Relaxed structures from a DFT study of a Si vacancy near the interface of SiO2 on the polar faces of 4H-SiC

They can include metastable forms and reference structures, such as a clean host or a free molecule. Learned potentials proposed many of the starting structures, and made any amorphous part.

A periodic cell (C91H8O63Si119, net moment 2 μB), relaxed in r2SCAN:
281
Lattice="11.0972 0 0 -0.4268 11.089 0 -0.8096 0.6209 25.9901" pbc="T T T"
C 4.059 4.622 0.493
C 4.931 1.616 0.618
C 3.168 7.621 0.632
C 7.948 1.038 0.724
C 1.874 2.374 0.746
C 0.962 5.294 0.716
C 6.149 6.856 0.698
C 8.264 9.025 0.691
C 2.307 10.553 0.745
C 10.84 0.105 0.756
C 9.997 3.046 0.775
C 7.021 3.884 0.775
C 9.173 6.061 0.807
C 0.172 8.283 0.795
C 5.295 9.806 0.77
Si 3.62 2.884 1.206
Si 2.746 5.844 1.151
Si 6.582 2.167 1.335
Si 5.727 5.123 1.285
Si 7.843 7.318 1.339
Si 4.87 8.078 1.325
Si 1.886 8.812 1.33
Si 7.022 10.317 1.253
Si 4.024 11.034 1.342
Si 1.448 0.653 1.364
Si 0.592 3.571 1.367
Si 8.725 4.312 1.38
Si -0.236 6.578 1.422
Si 9.97 9.494 1.364
Si 9.621 1.359 1.479
C 3.603 2.888 3.147
C 2.733 5.834 3.116
C 6.575 2.144 3.227
C 5.71 5.105 3.19
C 7.859 7.314 3.227
C 4.862 8.066 3.212
C 1.886 8.799 3.224
C 7.016 10.306 3.182
C 4.017 11.029 3.228
C 1.45 0.662 3.251
C 9.582 1.382 3.32
C 0.599 3.601 3.252
C 8.718 4.35 3.258
C -0.239 6.565 3.281
C 9.981 9.515 3.251
Si 6.151 0.422 3.847
Si 3.165 1.171 3.842
Si 5.288 3.379 3.828
Si 2.321 4.116 3.805
Si 7.419 5.589 3.843
Si 4.428 6.334 3.811
Si 1.479 7.065 3.838
Si 6.574 8.566 3.824
Si 0.191 1.889 3.909
Si 8.278 2.626 3.878
Si 10.427 4.837 3.881
Si 9.564 7.798 3.877
Si 3.587 9.301 3.852
Si 0.599 10.021 3.868
Si 8.707 10.745 3.886
C 6.143 0.41 5.746
C 5.285 3.373 5.734
C 2.315 4.117 5.727
C 7.416 5.59 5.74
C 4.426 6.336 5.72
C 1.468 7.068 5.741
C 6.565 8.56 5.729
C 3.157 1.166 5.752
C 0.175 1.892 5.791
C 8.271 2.625 5.766
C 10.418 4.844 5.767
C 9.56 7.803 5.765
C 3.579 9.299 5.751
C 0.594 10.025 5.769
C 8.699 10.751 5.775
Si 5.699 5.103 6.346
Si 1.454 0.663 6.399
Si 9.554 1.392 6.381
Si 6.557 2.131 6.367
Si 3.584 2.885 6.378
Si 0.611 3.623 6.378
Si 8.701 4.355 6.362
Si 2.733 5.836 6.371
Si -0.241 6.575 6.364
Si 7.839 7.323 6.351
Si 4.855 8.062 6.357
Si 1.878 8.794 6.38
Si 9.984 9.527 6.394
Si 6.988 10.273 6.385
Si 4.008 11.02 6.38
C 8.699 4.353 8.249
C 5.69 5.104 8.233
C -0.243 6.58 8.249
C 7.83 7.33 8.232
C 1.445 0.665 8.297
C 9.548 1.389 8.264
C 6.548 2.123 8.254
C 3.578 2.88 8.283
C 0.609 3.624 8.271
C 2.722 5.834 8.273
C 4.849 8.061 8.254
C 1.868 8.795 8.275
C 9.978 9.532 8.285
C 6.983 10.277 8.281
C 4 11.017 8.28
Si 6.955 3.854 8.827
Si 9.132 6.113 8.813
Si 7.842 0.916 8.91
Si 4.848 1.646 8.935
Si 1.876 2.394 8.931
Si 10.002 3.105 8.858
Si 3.995 4.603 8.913
Si 1.018 5.345 8.921
Si 6.124 6.826 8.866
Si 3.145 7.56 8.901
Si 0.162 8.3 8.91
Si 8.263 9.046 8.9
Si 5.275 9.782 8.911
Si 2.299 10.518 8.918
Si -0.697 11.259 8.92
C 10.015 3.084 10.747
C 6.946 3.85 10.682
C 9.134 6.111 10.671
C 7.846 0.925 10.817
C 1.869 2.402 10.841
C 3.995 4.604 10.824
C 1.01 5.341 10.842
C 6.115 6.822 10.759
C 3.135 7.559 10.797
C 0.147 8.292 10.809
C 8.254 9.041 10.804
C 5.271 9.781 10.814
C 2.292 10.518 10.809
C -0.707 11.26 10.821
C 4.845 1.646 10.866
Si 8.675 4.369 11.09
Si 7.816 7.3 11.344
Si 1.437 0.665 11.428
Si 6.571 2.16 11.448
Si 5.725 5.091 11.377
Si -0.297 6.563 11.434
Si 4.849 8.056 11.426
Si 1.856 8.794 11.432
Si 9.966 9.529 11.437
Si 6.975 10.275 11.438
Si 9.547 1.403 11.488
Si 3.566 2.895 11.511
Si 0.576 3.618 11.486
Si 2.727 5.844 11.47
Si 3.99 10.992 11.488
C 8.775 4.267 12.822
C 8.045 7.023 13.164
C 1.443 0.663 13.281
C 5.782 5.061 13.251
C 4.681 7.988 13.278
C 1.826 8.795 13.305
C 9.963 9.537 13.321
C 7.023 10.491 13.272
C 6.587 2.19 13.364
C 0.547 3.613 13.441
C 2.749 5.849 13.379
C -0.333 6.53 13.355
C 3.989 10.975 13.407
C 9.566 1.425 13.473
C 3.552 2.909 13.472
Si 7.567 5.372 13.829
Si 8.322 2.827 13.907
Si 10.184 4.779 13.886
Si 4.547 6.29 13.945
Si 1.396 7.079 13.941
Si 9.508 7.825 13.944
Si 0.576 10.036 13.921
Si 6.115 0.455 13.995
Si 3.133 1.133 13.98
Si 0.209 1.857 14.034
Si 5.313 3.403 13.969
Si 3.517 9.221 14.05
Si 8.683 10.742 14.023
Si 2.229 4.187 14.081
C 8.667 4.371 15.131
H 1.235 7.155 15.389
O 9.181 7.92 15.518
O 6.029 0.576 15.59
O 2.948 1.003 15.604
O 5.527 3.639 15.58
O 4.83 6.157 15.552
O 3.31 8.943 15.646
O 0.636 10.204 15.559
O 8.62 10.484 15.631
O 0.439 1.648 15.682
O 1.997 4.471 15.691
H 8.6 4.44 16.216
Si 1.535 0.521 16.266
Si 8.382 9.053 16.425
Si 5.219 4.915 16.543
O 6.85 8.698 16.668
Si 6.28 0.934 17.146
H 10.445 1.748 17.101
Si 2.433 5.132 17.129
O 2.496 6.741 17.085
Si 3.171 8.235 17.135
O 7.513 1.988 17.26
O 3.914 4.562 17.417
O 6.335 5.246 17.648
O 4.946 1.68 17.712
O 4.649 8.159 17.704
O 9.184 9.022 17.834
O 10.045 1.505 17.946
O 6.208 10.683 17.914
O 1.274 11.483 17.851
O 2.135 9.075 18.052
Si 5.939 9.059 18.234
Si 8.674 2.22 18.369
O 1.546 4.567 18.354
O 8.892 3.832 18.49
O 9.149 6.504 18.708
Si 8.634 8.027 19.002
Si 1.604 10.305 18.964
O 7.035 8.154 19.098
Si 4.638 2.274 19.192
Si 5.975 5.1 19.272
O 3.06 2.606 19.356
O 5.501 3.581 19.535
Si 8.835 5.117 19.477
Si 1.939 3.703 19.689
H 4.972 6.068 19.702
O 5.082 9.534 19.677
O 8.209 1.545 19.766
O 0.227 10.058 19.763
O 7.351 5.266 20.102
O 2.714 10.635 20.094
O 5.128 1.145 20.222
O 0.589 2.987 20.228
O 9.284 8.508 20.393
Si 4.321 10.666 20.465
O 9.881 4.874 20.68
O 2.462 4.692 20.893
Si -0.88 9.721 20.883
Si 8.719 1.186 21.253
Si -0.457 3.597 21.318
O 9.293 10.995 21.273
O 9.588 2.469 21.752
O 1.067 6.726 21.786
O 4.722 10.548 22.056
O 7.418 0.961 22.212
Si 1.673 5.272 22.187
O -0.138 9.112 22.2
O 0.457 4.221 22.529
Si 0.213 7.663 22.792
Si 5.663 11.483 22.981
O 9.969 6.824 23.211
O 2.563 5.513 23.519
O 5.161 1.485 23.727
O 8.818 4.468 24.091
O 1.148 7.874 24.109
O 4.165 3.684 24.219
O 9.74 2.031 24.325
O 5.103 5.984 24.318
O 3.94 8.18 24.275
O 6.679 8.245 24.281
O 2.38 10.109 24.327
O 8.718 10.362 24.334
O 6.175 10.668 24.283
O -0.008 11.255 24.327
O 2.608 1.591 24.361
Si 9.583 5.883 24.458
Si 3.708 5.157 24.599
Si 4.091 2.171 24.699
Si 5.324 7.511 24.815
Si 2.447 8.557 24.772
Si 7.312 9.674 24.82
Si 1.494 11.319 24.886
Si 9.623 11.625 24.878
Si 8.771 3.128 25.031
O 7.403 2.162 25.315
O -0.109 5.642 25.282
O 8.544 6.765 25.351
H 0.977 3.004 25.641
H 6.243 4.494 25.671
H -0.659 8.857 25.69
H 4.458 10.437 25.666

A periodic cell (C91H8O63Si119, charge +2), relaxed in r2SCAN:
281
Lattice="11.0972 0 0 -0.4268 11.089 0 -0.8096 0.6209 25.9901" pbc="T T T"
C 4.055 4.636 0.508
C 4.922 1.636 0.649
C 3.152 7.626 0.607
C 7.948 1.042 0.74
C 0.961 5.303 0.725
C 6.146 6.868 0.698
C 8.269 9.028 0.71
C 10.841 0.115 0.763
C 1.877 2.387 0.76
C 10.001 3.053 0.785
C 7.023 3.894 0.781
C 9.173 6.069 0.814
C 0.172 8.293 0.801
C 5.29 9.819 0.784
C 2.307 10.565 0.755
Si 3.617 2.902 1.23
Si 2.743 5.856 1.158
Si 6.585 2.179 1.345
Si 5.729 5.136 1.29
Si 7.843 7.324 1.349
Si 4.861 8.088 1.319
Si 1.885 8.822 1.33
Si 7.022 10.324 1.263
Si 1.449 0.666 1.373
Si 0.594 3.582 1.377
Si 8.728 4.321 1.387
Si -0.235 6.589 1.429
Si 9.974 9.503 1.374
Si 4.021 11.047 1.358
Si 9.623 1.367 1.492
C 2.741 5.852 3.124
C 6.585 2.16 3.24
C 3.611 2.907 3.166
C 5.72 5.12 3.199
C 7.866 7.325 3.238
C 4.866 8.079 3.214
C 1.896 8.813 3.229
C 7.024 10.319 3.193
C 4.024 11.045 3.244
C 1.459 0.677 3.262
C 9.593 1.395 3.333
C 0.61 3.618 3.264
C 8.727 4.364 3.267
C -0.23 6.58 3.29
C 9.992 9.529 3.263
Si 3.174 1.19 3.849
Si 5.301 3.396 3.838
Si 2.332 4.136 3.814
Si 4.438 6.349 3.816
Si 1.489 7.081 3.842
Si 6.581 8.579 3.826
Si 6.162 0.438 3.854
Si 0.201 1.905 3.915
Si 8.289 2.641 3.884
Si 10.437 4.853 3.886
Si 7.429 5.602 3.85
Si 9.573 7.812 3.882
Si 3.597 9.315 3.856
Si 0.611 10.035 3.873
Si 8.717 10.759 3.891
C 2.335 4.142 5.739
C 4.446 6.356 5.733
C 6.583 8.577 5.74
C 6.162 0.431 5.759
C 3.174 1.19 5.762
C 0.191 1.913 5.801
C 8.289 2.644 5.775
C 5.306 3.395 5.752
C 10.435 4.863 5.776
C 7.435 5.607 5.754
C 1.487 7.088 5.751
C 9.579 7.82 5.777
C 3.6 9.318 5.762
C 0.614 10.043 5.781
C 8.717 10.767 5.783
Si 1.472 0.686 6.397
Si 9.57 1.409 6.381
Si 6.579 2.152 6.373
Si 3.604 2.911 6.381
Si 0.633 3.646 6.379
Si 8.721 4.372 6.367
Si 5.722 5.126 6.357
Si 2.755 5.86 6.379
Si -0.22 6.592 6.365
Si 7.859 7.34 6.354
Si 4.876 8.08 6.36
Si 1.901 8.812 6.383
Si 10.003 9.545 6.393
Si 7.009 10.291 6.385
Si 4.026 11.044 6.377
C 1.468 0.695 8.3
C 9.567 1.409 8.269
C 6.576 2.147 8.273
C 3.606 2.913 8.296
C 0.639 3.653 8.273
C 8.727 4.371 8.261
C 5.722 5.134 8.26
C 2.754 5.867 8.298
C -0.213 6.601 8.257
C 7.862 7.346 8.251
C 4.882 8.084 8.273
C 1.902 8.818 8.291
C 10.004 9.553 8.297
C 7.009 10.296 8.295
C 4.021 11.048 8.285
Si 6.987 3.879 8.839
Si 9.169 6.123 8.815
Si 7.865 0.934 8.916
Si 4.872 1.679 8.931
Si 1.903 2.426 8.925
Si 10.038 3.121 8.851
Si 4.027 4.636 8.922
Si 1.051 5.371 8.922
Si 6.16 6.855 8.879
Si 3.185 7.592 8.919
Si 0.195 8.32 8.9
Si 8.289 9.062 8.894
Si 5.293 9.813 8.894
Si 2.319 10.549 8.909
Si -0.672 11.288 8.905
C 10.052 3.106 10.726
C 6.981 3.877 10.706
C 9.176 6.125 10.68
C 1.902 2.442 10.845
C 4.037 4.652 10.849
C 6.173 6.87 10.819
C 0.19 8.32 10.808
C 8.281 9.053 10.835
C 5.28 9.832 10.799
C 2.308 10.559 10.808
C -0.682 11.296 10.812
C 7.862 0.93 10.861
C 4.867 1.69 10.874
C 1.054 5.378 10.863
C 3.202 7.61 10.852
Si 8.736 4.357 11.102
Si 7.904 7.295 11.304
Si 1.456 0.71 11.412
Si 5.768 5.128 11.392
Si -0.254 6.596 11.421
Si 4.91 8.135 11.447
Si 1.893 8.839 11.425
Si 10.012 9.566 11.389
Si 6.965 10.283 11.42
Si 9.575 1.439 11.459
Si 6.589 2.19 11.451
Si 3.593 2.943 11.506
Si 0.603 3.649 11.473
Si 2.774 5.892 11.49
Si 3.993 11.046 11.462
C 8.761 4.329 12.834
O 8.076 7.087 13.104
C 1.441 0.717 13.275
C 5.847 5.175 13.289
C 1.866 8.845 13.309
C 9.964 9.571 13.264
C 6.877 10.195 13.348
C 6.603 2.218 13.4
C 0.566 3.661 13.442
C 2.823 5.953 13.415
C -0.311 6.58 13.368
C 5.051 8.243 13.426
C 3.971 11.05 13.393
C 9.543 1.451 13.476
C 3.58 2.985 13.479
Si 7.656 5.385 13.78
Si 8.342 2.888 13.905
Si 10.208 4.814 13.882
Si 1.422 7.134 13.948
Si 9.524 7.849 13.882
C 6.277 8.955 13.947
Si 0.594 10.09 13.903
Si 8.659 10.77 13.941
Si 6.079 0.502 13.981
Si 3.127 1.213 13.967
Si 0.206 1.901 14.031
Si 5.338 3.476 13.995
Si 4.627 6.425 13.994
Si 2.26 4.258 14.084
Si 3.518 9.32 14.063
O 6.766 8.501 15.082
C 8.715 4.492 15.175
H 1.232 7.241 15.393
O 0.636 10.246 15.548
O 8.608 10.374 15.542
O 6.034 0.412 15.58
O 2.949 1.054 15.591
O 5.533 3.693 15.613
O 4.863 6.247 15.604
O 0.422 1.688 15.683
O 1.99 4.515 15.693
Si 8.377 8.771 15.728
O 3.352 8.958 15.658
Si 1.532 0.578 16.247
H 8.663 4.556 16.259
Si 5.219 4.974 16.567
Si 2.408 5.152 17.143
O 2.438 6.77 17.096
Si 3.086 8.26 17.137
Si 6.258 0.663 17.158
H 10.449 1.733 17.223
O 8.615 8.344 17.215
O 7.473 1.711 17.29
O 3.903 4.618 17.419
O 6.318 5.321 17.685
O 1.706 0.463 17.831
O 4.916 1.3 17.806
O 4.541 8.175 17.815
O 6.191 10.282 17.758
O 10 1.379 18
O 2.081 9.137 18.04
Si 8.6 2.047 18.412
O 1.533 4.574 18.366
O 8.747 3.661 18.522
Si 5.643 9.02 18.633
O 9.003 6.302 18.693
Si 8.406 7.796 18.737
Si 1.541 10.373 18.948
O 6.819 7.972 18.989
Si 4.606 2.159 19.162
O 3.054 2.588 19.25
O 5.566 3.423 19.299
Si 5.932 4.99 19.279
Si 8.742 4.936 19.526
Si 1.934 3.664 19.676
O 0.135 10.145 19.666
O 8.095 1.366 19.785
H 4.869 5.85 19.787
O 9.174 8.64 19.84
O 4.998 9.6 19.971
O 2.613 10.648 20.139
O 0.592 2.917 20.188
O 7.271 5.137 20.171
O 5.014 1.182 20.37
O 9.837 4.736 20.676
Si 10.092 9.654 20.692
Si 4.143 10.756 20.695
O 2.479 4.593 20.909
Si 8.647 1.07 21.279
Si -0.456 3.475 21.311
O 9.156 10.837 21.262
O 9.59 2.325 21.696
O 1.034 6.605 21.741
O -0.306 8.895 21.93
O 7.352 0.903 22.244
Si 1.664 5.18 22.197
O 4.557 10.608 22.246
O 0.457 4.106 22.511
Si 0.176 7.578 22.71
Si 5.623 11.503 23.103
O 9.949 6.755 23.187
O 2.522 5.494 23.531
O 5.192 1.55 23.825
O 1.129 7.941 23.976
O 8.813 4.454 24.101
O 4.131 3.701 24.232
O 9.746 2.032 24.318
O 5.077 5.995 24.314
O 3.923 8.183 24.259
O 6.67 8.252 24.277
O 2.38 10.127 24.329
O 8.704 10.371 24.336
O -0.011 11.24 24.326
O 2.604 1.6 24.371
O 6.155 10.662 24.359
Si 9.572 5.869 24.475
Si 3.684 5.173 24.616
Si 2.421 8.564 24.735
Si 4.065 2.205 24.751
Si 5.31 7.52 24.815
Si 7.316 9.665 24.848
Si 1.488 11.328 24.899
Si 9.623 11.627 24.886
Si 8.779 3.12 25.047
O 7.424 2.145 25.332
O -0.104 5.674 25.285
O 8.537 6.766 25.355
H 0.986 3.019 25.654
H 6.246 4.503 25.676
H -0.66 8.867 25.695
H 4.444 10.454 25.682

A periodic cell (C91H8O63Si119, charge +1, net moment 1 μB), relaxed in r2SCAN:
281
Lattice="11.0972 0 0 -0.4268 11.089 0 -0.8096 0.6209 25.9901" pbc="T T T"
C 4.049 4.631 0.51
C 3.139 7.611 0.584
C 7.957 1.03 0.739
C 4.921 1.637 0.653
C 0.962 5.293 0.727
C 6.143 6.857 0.686
C 8.268 9.018 0.697
C 10.846 0.102 0.759
C 1.882 2.375 0.763
C 10.011 3.04 0.786
C 7.028 3.882 0.773
C 9.174 6.059 0.811
C 0.172 8.28 0.799
C 5.294 9.811 0.778
C 2.31 10.554 0.757
Si 3.619 2.896 1.24
Si 2.743 5.847 1.164
Si 6.591 2.168 1.343
Si 5.731 5.124 1.285
Si 7.842 7.313 1.341
Si 4.857 8.076 1.306
Si 1.886 8.809 1.329
Si 7.027 10.311 1.266
Si 1.454 0.653 1.377
Si 0.601 3.57 1.381
Si 8.734 4.308 1.385
Si -0.233 6.577 1.432
Si 9.976 9.49 1.37
Si 4.027 11.038 1.358
Si 9.631 1.354 1.494
C 2.753 5.837 3.126
C 6.598 2.143 3.237
C 3.622 2.893 3.171
C 5.732 5.104 3.194
C 7.876 7.31 3.231
C 4.874 8.063 3.204
C 1.908 8.796 3.227
C 7.036 10.302 3.192
C 4.037 11.03 3.243
C 1.471 0.66 3.263
C 9.607 1.378 3.333
C 0.623 3.601 3.265
C 8.739 4.346 3.263
C -0.219 6.563 3.29
C 10.002 9.512 3.259
Si 5.316 3.379 3.842
Si 2.345 4.121 3.822
Si 7.442 5.585 3.849
Si 4.453 6.333 3.817
Si 1.502 7.065 3.847
Si 6.592 8.561 3.827
Si 6.175 0.42 3.859
Si 3.188 1.172 3.857
Si 0.215 1.887 3.921
Si 8.304 2.622 3.887
Si 10.45 4.835 3.889
Si 9.585 7.795 3.883
Si 3.61 9.298 3.858
Si 0.624 10.017 3.877
Si 8.73 10.74 3.896
C 2.358 4.121 5.742
C 4.47 6.335 5.732
C 6.602 8.555 5.738
C 6.183 0.408 5.76
C 3.196 1.167 5.767
C 0.213 1.889 5.803
C 8.31 2.619 5.774
C 5.328 3.373 5.752
C 10.457 4.84 5.774
C 7.457 5.585 5.75
C 1.51 7.067 5.75
C 9.599 7.797 5.774
C 3.621 9.296 5.763
C 0.635 10.02 5.782
C 8.738 10.744 5.784
Si 1.495 0.661 6.407
Si 9.592 1.384 6.39
Si 6.601 2.128 6.382
Si 3.628 2.887 6.39
Si 0.656 3.622 6.384
Si 8.743 4.347 6.369
Si 5.746 5.103 6.363
Si 2.781 5.84 6.386
Si -0.196 6.57 6.367
Si 7.88 7.317 6.359
Si 4.899 8.058 6.37
Si 1.925 8.789 6.393
Si 10.025 9.521 6.4
Si 7.03 10.268 6.396
Si 4.05 11.02 6.39
C 7.891 7.319 8.248
C 1.498 0.664 8.306
C 9.596 1.377 8.273
C 6.605 2.118 8.277
C 3.637 2.884 8.3
C 0.671 3.623 8.271
C 8.756 4.338 8.255
C 5.753 5.107 8.26
C 2.79 5.843 8.299
C -0.178 6.574 8.251
C 4.913 8.059 8.276
C 1.935 8.791 8.296
C 10.034 9.524 8.298
C 7.037 10.269 8.301
C 4.054 11.019 8.295
Si 7.017 3.849 8.847
Si 9.203 6.09 8.806
Si 7.894 0.905 8.934
Si 4.905 1.649 8.949
Si 1.936 2.396 8.935
Si 10.071 3.088 8.855
Si 4.061 4.607 8.932
Si 1.089 5.341 8.92
Si 6.189 6.828 8.89
Si 3.224 7.567 8.94
Si 0.228 8.293 8.909
Si 8.32 9.035 8.907
Si 5.326 9.781 8.922
Si 2.353 10.52 8.926
Si -0.642 11.256 8.919
C 10.094 3.067 10.723
C 7.017 3.842 10.709
C 9.222 6.081 10.657
C 1.943 2.406 10.85
C 1.106 5.339 10.845
C 6.211 6.835 10.815
C 0.23 8.288 10.812
C 8.318 9.017 10.836
C 5.323 9.795 10.823
C 2.35 10.527 10.82
C -0.647 11.257 10.824
C 7.897 0.901 10.869
C 4.906 1.657 10.888
C 4.079 4.619 10.853
C 3.252 7.582 10.87
Si 8.776 4.319 11.096
Si 7.943 7.252 11.283
Si 1.495 0.673 11.427
Si 5.81 5.098 11.405
Si -0.203 6.549 11.396
Si 1.937 8.807 11.447
Si 10.043 9.529 11.412
Si 9.609 1.402 11.477
Si 6.626 2.158 11.48
Si 3.634 2.911 11.521
Si 0.645 3.615 11.47
Si 2.821 5.863 11.496
Si 4.972 8.101 11.521
Si 7.009 10.252 11.471
Si 4.04 11.01 11.494
C 8.804 4.278 12.824
O 8.145 7.016 13.02
C 1.478 0.676 13.285
C 5.895 5.148 13.301
C -0.246 6.521 13.317
C 1.913 8.817 13.327
C 9.992 9.512 13.302
C 6.635 2.198 13.432
C 0.613 3.627 13.431
C 2.874 5.922 13.413
C 6.923 10.22 13.366
C 4.019 11.02 13.416
C 9.588 1.409 13.486
C 3.62 2.958 13.494
C 5.122 8.214 13.519
Si 7.712 5.346 13.772
Si 9.589 7.756 13.775
Si 8.384 2.847 13.912
Si 10.252 4.771 13.863
Si 1.468 7.099 13.933
Si 0.627 10.044 13.925
Si 6.143 0.457 14.016
Si 3.17 1.175 13.977
Si 0.241 1.871 14.022
Si 5.382 3.459 14.017
Si 4.687 6.421 13.997
Si 8.663 10.723 13.963
Si 2.299 4.237 14.084
C 6.423 8.942 14.108
Si 3.597 9.273 14.088
C 8.766 4.441 15.158
O 8.931 7.705 15.241
H 1.247 7.185 15.373
O 8.44 10.283 15.538
O 6.029 0.39 15.632
O 2.966 1.047 15.6
O 5.551 3.704 15.639
O 4.915 6.258 15.617
Si 7.742 8.791 15.641
O 0.65 10.239 15.567
O 0.436 1.687 15.679
O 1.995 4.537 15.688
O 3.334 8.999 15.697
Si 1.542 0.58 16.242
H 8.721 4.528 16.24
Si 5.221 4.984 16.587
Si 2.398 5.195 17.132
O 2.428 6.815 17.114
Si 6.182 0.737 17.2
H 10.424 1.821 17.204
Si 3.085 8.305 17.166
O 7.627 8.4 17.186
O 7.425 1.765 17.299
O 3.885 4.642 17.419
O 4.85 1.488 17.747
O 6.273 5.353 17.745
O 1.691 0.506 17.83
O 4.552 8.188 17.821
O 9.969 1.526 18.003
O 5.988 10.431 18.003
O 2.134 9.201 18.122
Si 8.551 2.17 18.391
O 1.509 4.636 18.356
O 8.666 3.793 18.483
O 8.802 6.474 18.662
Si 8.082 7.929 18.686
Si 5.492 9.081 18.782
Si 1.505 10.442 18.969
Si 4.544 2.235 19.158
O 2.989 2.635 19.279
Si 5.858 5.059 19.335
O 5.48 3.5 19.405
O 6.627 8.086 19.387
Si 8.651 5.075 19.483
O 9.051 8.893 19.516
O 0.084 10.195 19.636
Si 1.883 3.732 19.672
O 8.056 1.511 19.78
H 4.795 5.93 19.82
O 4.66 9.554 20.057
O 0.526 3.012 20.177
O 7.21 5.205 20.212
O 2.454 10.825 20.234
O 4.989 1.194 20.301
O 9.788 4.859 20.602
Si 9.964 9.717 20.558
Si 4.001 10.841 20.739
O 2.438 4.651 20.913
O 9.1 10.923 21.209
Si 8.609 1.171 21.256
Si -0.53 3.596 21.273
O 9.534 2.438 21.694
O 1.01 6.682 21.709
O -0.527 8.843 21.786
O 7.324 0.976 22.236
Si 1.622 5.257 22.186
O 4.477 10.746 22.279
O 0.381 4.217 22.486
Si 0.092 7.633 22.644
Si 5.612 11.568 23.109
O 9.925 6.756 23.181
O 2.476 5.561 23.533
O 5.236 1.621 23.888
O 1.058 8.053 23.899
O 8.826 4.445 24.108
O 4.025 3.709 24.206
O 3.89 8.15 24.239
O 9.774 2.023 24.312
O 5.056 5.978 24.309
O 6.646 8.251 24.269
O 2.411 10.132 24.341
O 8.698 10.367 24.327
O 6.151 10.664 24.32
O -0.005 11.207 24.329
O 2.605 1.583 24.369
Si 9.578 5.867 24.472
Si 3.64 5.19 24.608
Si 2.388 8.558 24.701
Si 4.046 2.224 24.763
Si 5.289 7.509 24.802
Si 7.302 9.667 24.831
Si 1.493 11.315 24.903
Si 9.629 11.613 24.88
Si 8.804 3.106 25.047
O 7.461 2.117 25.334
O -0.095 5.69 25.281
O 8.534 6.757 25.352
H 0.996 3.007 25.658
H 6.252 4.491 25.668
H -0.656 8.85 25.693
H 4.45 10.451 25.676
